Relaxed crystal structures

WCoB2 (Pnma), relaxed in r2SCAN:
{"group": "Pnma", "cell": {"a": 5.83, "b": 3.109, "c": 7.944}, "sites": [["W", "4c", 0.1323, 0.25, 0.1283], ["Co", "4c", 0.4897, 0.25, 0.8843], ["B", "4c", 0.1626, 0.25, 0.8269], ["B", "4c", 0.233, 0.25, 0.4219]]}

CoWN2 (P63mc), relaxed in r2SCAN:
{"group": "P6_3mc", "cell": {"a": 2.905, "c": 11.333}, "sites": [["W", "2a", 0, 0, 0.25], ["Co", "2b", "1/3", "2/3", 0.9808], ["N", "2b", "1/3", "2/3", 0.1437], ["N", "2b", "1/3", "2/3", 0.3655]]}

CoWN2 (P63mc), no spin, relaxed in r2SCAN:
{"group": "P6_3mc", "cell": {"a": 2.883, "c": 10.937}, "sites": [["W", "2a", 0, 0, 0.25], ["Co", "2b", "1/3", "2/3", 0.9678], ["N", "2b", "1/3", "2/3", 0.1383], ["N", "2b", "1/3", "2/3", 0.3763]]}

NaCoO2 (P63/mmc), relaxed in r2SCAN:
{"group": "P6_3/mmc", "cell": {"a": 2.876, "c": 10.415}, "sites": [["Co", "2a", 0, 0, 0], ["Na", "2d", "1/3", "2/3", 0.75], ["O", "4f", "1/3", "2/3", 0.0946]]}

CoTaTe2 (P21/c), relaxed in r2SCAN:
{"group": "P2_1/c", "cell": {"a": 8.515, "b": 6.35, "c": 7.81, "beta": 114.46}, "sites": [["Ta", "4e", 0.0152, -0.0262, 0.3121], ["Co", "4e", 0.0973, 0.1525, 0.0581], ["Te", "4e", 0.298, 0.25, 0.4006], ["Te", "4e", 0.2194, 0.7549, 0.1433]]}

WCoBe2 (P4mm), relaxed in r2SCAN:
{"group": "P4mm", "cell": {"a": 2.656, "c": 5.895}, "sites": [["W", "1a", 0, 0, 0], ["Co", "1b", 0.5, 0.5, 0.2977], ["Be", "1a", 0, 0, 0.4997], ["Be", "1b", 0.5, 0.5, 0.7023]]}

CoWN2 (R3m), relaxed in r2SCAN:
{"group": "R3m", "cell": {"a": 2.889, "c": 16.038}, "sites": [["W", "3a", 0, 0, 0], ["Co", "3a", 0, 0, 0.1656], ["N", "3a", 0, 0, 0.7464], ["N", "3a", 0, 0, 0.5862]]}
